Relaxed structures from a DFT study of interstitial As in GaAs (F-43m)

They can include metastable forms, forms that only their symmetry keeps from distorting, and reference structures, such as a clean host or a free molecule. Many lattices were held, and may come from another functional. Learned potentials proposed many of the starting structures, and made any amorphous part.

A supercell with the defect (109 As and 108 Ga atoms, charge -1), relaxed in r2SCAN:
217
Lattice="0 0 -17.0037 17.0042 0 0 0 -17.0043 0" pbc="T T T"
Ga -0.001 -11.343 -17
Ga 5.671 -11.344 -17.002
Ga 2.838 -8.508 -17.001
Ga 2.895 -2.968 -16.797
Ga 16.974 -16.94 -16.668
As 7.062 -15.597 -15.607
As 12.753 -15.577 -15.587
As 4.248 -12.765 -15.599
As 9.914 -12.755 -15.591
As 15.575 -12.738 -15.576
As 1.417 -9.921 -15.586
As 7.087 -9.92 -15.59
As 12.743 -9.917 -15.589
As 4.254 -7.087 -15.585
As 9.92 -7.087 -15.589
As 15.577 -7.095 -15.586
As 7.091 -4.253 -15.579
As 12.756 -4.253 -15.592
As 9.92 -1.415 -15.589
As 1.384 -4.346 -15.51
As 15.505 -1.453 -15.495
As 1.403 -15.416 -15.397
As 4.356 -1.47 -15.449
Ga 2.852 -16.991 -14.156
Ga 8.496 -16.997 -14.181
Ga 5.669 -14.172 -14.174
Ga 11.335 -14.166 -14.176
Ga 2.841 -11.338 -14.174
Ga 8.504 -11.336 -14.173
Ga 14.162 -11.326 -14.173
Ga 0 -8.505 -14.168
Ga 5.677 -8.502 -14.173
Ga 11.333 -8.501 -14.172
Ga 8.508 -5.672 -14.175
Ga 14.169 -5.669 -14.169
Ga 11.339 -2.831 -14.173
Ga 14.125 -16.992 -14.126
Ga 2.84 -5.711 -14.126
Ga 5.755 -2.847 -14.072
Ga 17.001 -2.848 -14.143
Ga 16.988 -14.038 -14.047
As 9.916 -15.581 -12.762
As 7.087 -12.752 -12.758
As 12.748 -12.746 -12.756
As 4.259 -9.917 -12.76
As 9.918 -9.918 -12.753
As 15.58 -9.913 -12.752
As 7.089 -7.084 -12.754
As 12.75 -7.086 -12.754
As 9.922 -4.252 -12.757
As 1.418 -1.413 -12.752
As 4.263 -15.577 -12.733
As 15.575 -15.566 -12.735
As 1.431 -12.671 -12.672
As 1.411 -7.105 -12.73
As 4.26 -4.263 -12.736
As 15.58 -4.261 -12.736
As 7.138 -1.402 -12.699
As 12.728 -1.416 -12.726
Ga 5.68 -16.994 -11.32
Ga 11.319 -16.998 -11.331
Ga 17.001 -16.998 -11.338
Ga 2.842 -14.158 -11.321
Ga 8.506 -14.166 -11.342
Ga 14.155 -14.161 -11.329
Ga 5.675 -11.334 -11.343
Ga 11.335 -11.334 -11.335
Ga 16.996 -11.288 -11.295
Ga 2.842 -8.505 -11.34
Ga 8.503 -8.502 -11.336
Ga 14.166 -8.502 -11.338
Ga 5.674 -5.676 -11.327
Ga 11.335 -5.669 -11.34
Ga 17 -5.675 -11.323
Ga 2.836 -2.833 -11.337
Ga 8.529 -2.837 -11.317
Ga 14.164 -2.835 -11.327
As 1.417 -15.583 -9.92
As 7.1 -15.577 -9.916
As 12.739 -15.578 -9.921
As 9.919 -12.751 -9.919
As 4.262 -12.74 -9.917
As 15.576 -12.74 -9.92
As 1.417 -9.878 -9.919
As 7.087 -9.918 -9.919
As 12.751 -9.918 -9.918
As 4.258 -7.094 -9.921
As 9.919 -7.084 -9.919
As 15.58 -7.094 -9.918
As 1.417 -4.251 -9.919
As 7.094 -4.254 -9.921
As 12.744 -4.254 -9.918
As 4.253 -1.414 -9.919
As 9.919 -1.412 -9.919
As 15.585 -1.415 -9.92
Ga 2.838 -16.997 -8.499
Ga 8.521 -16.998 -8.506
Ga 14.16 -16.995 -8.517
Ga 5.684 -14.16 -8.507
Ga 11.333 -14.166 -8.494
Ga 16.997 -14.16 -8.516
Ga 2.844 -11.288 -8.54
Ga 8.504 -11.335 -8.501
Ga 14.164 -11.335 -8.494
Ga 5.673 -8.502 -8.498
Ga 11.335 -8.502 -8.501
Ga 16.998 -8.506 -8.498
Ga 2.838 -5.676 -8.515
Ga 8.503 -5.669 -8.498
Ga 14.164 -5.677 -8.511
Ga 5.675 -2.835 -8.511
Ga 11.31 -2.837 -8.52
Ga 17.002 -2.834 -8.501
As 1.403 -12.674 -7.165
As 4.262 -15.566 -7.102
As 9.923 -15.582 -7.076
As 15.578 -15.579 -7.103
As 12.751 -12.753 -7.079
As 7.091 -12.746 -7.081
As 4.258 -9.914 -7.085
As 9.92 -9.919 -7.084
As 15.58 -9.918 -7.079
As 1.423 -7.107 -7.11
As 7.088 -7.085 -7.083
As 12.749 -7.085 -7.084
As 4.259 -4.262 -7.104
As 9.915 -4.252 -7.082
As 15.577 -4.264 -7.104
As 1.415 -1.413 -7.087
As 7.109 -1.416 -7.113
As 12.701 -1.402 -7.138
Ga 2.852 -14.039 -5.784
Ga 14.087 -2.845 -5.764
Ga 5.714 -16.991 -5.712
Ga 11.344 -16.998 -5.656
Ga 16.99 -16.992 -5.68
Ga 8.505 -14.166 -5.661
Ga 14.171 -14.174 -5.662
Ga 5.679 -11.325 -5.662
Ga 11.335 -11.337 -5.663
Ga 16.998 -11.339 -5.664
Ga 2.835 -8.506 -5.668
Ga 8.506 -8.501 -5.666
Ga 14.162 -8.503 -5.665
Ga 5.669 -5.669 -5.669
Ga 11.331 -5.672 -5.663
Ga 16.998 -5.716 -5.716
Ga 2.838 -2.849 -5.697
Ga 8.5 -2.831 -5.665
As 1.432 -15.421 -4.435
As 15.489 -1.471 -4.384
As 7.085 -15.577 -4.251
As 4.265 -12.739 -4.261
As 1.417 -9.922 -4.252
As 4.26 -7.094 -4.251
As 15.584 -7.089 -4.254
As 1.446 -4.348 -4.335
As 12.747 -4.253 -4.261
As 4.33 -1.45 -4.346
As 12.779 -15.6 -4.23
As 9.925 -12.755 -4.246
As 15.591 -12.766 -4.24
As 7.096 -9.916 -4.248
As 12.751 -9.921 -4.248
As 9.917 -7.087 -4.249
As 7.081 -4.252 -4.247
As 9.919 -1.415 -4.249
Ga 2.861 -16.944 -3.163
Ga 16.939 -2.985 -3.037
Ga 8.496 -17.002 -2.836
Ga 0.024 -14.201 -2.831
Ga 5.646 -14.185 -2.811
Ga 11.349 -14.176 -2.831
Ga 2.837 -11.343 -2.837
Ga 8.507 -11.339 -2.83
Ga 14.169 -11.344 -2.835
Ga 5.676 -8.507 -2.83
Ga 11.335 -8.504 -2.832
Ga 17 -8.51 -2.837
Ga 2.839 -5.689 -2.832
Ga 8.502 -5.668 -2.833
Ga 14.17 -5.667 -2.834
Ga 5.667 -2.83 -2.822
Ga 11.34 -2.834 -2.836
Ga 14.232 -0.033 -2.832
As 0.802 -0.9 -2.427
As 4.191 -15.64 -1.475
As 9.919 -15.588 -1.417
As 15.651 -15.641 -1.359
As 1.418 -12.755 -1.416
As 7.084 -12.752 -1.424
As 12.756 -12.754 -1.409
As 4.254 -9.922 -1.417
As 9.919 -9.918 -1.417
As 15.585 -9.923 -1.417
As 1.417 -7.097 -1.418
As 7.086 -7.083 -1.413
As 12.75 -7.085 -1.421
As 15.598 -4.257 -1.425
As 4.234 -4.249 -1.411
As 9.919 -4.25 -1.417
As 7.08 -1.413 -1.412
As 12.758 -1.414 -1.423
As 2.032 -0.877 -0.403
Ga 11.343 -17.002 0.001
Ga 2.813 -14.202 -0.001
Ga 8.491 -14.175 -0.002
Ga 14.198 -14.186 -0.019
Ga 11.333 -11.34 -0.002
Ga 8.503 -8.504 -0.001
Ga 14.162 -8.508 -0.003
Ga 5.664 -5.661 -0.002
Ga 11.336 -5.669 -0.001
Ga 16.997 -5.693 -0.003
Ga 8.499 -2.833 0.001
Ga 14.168 -2.833 -0.014
Ga 5.611 -0.03 0.001
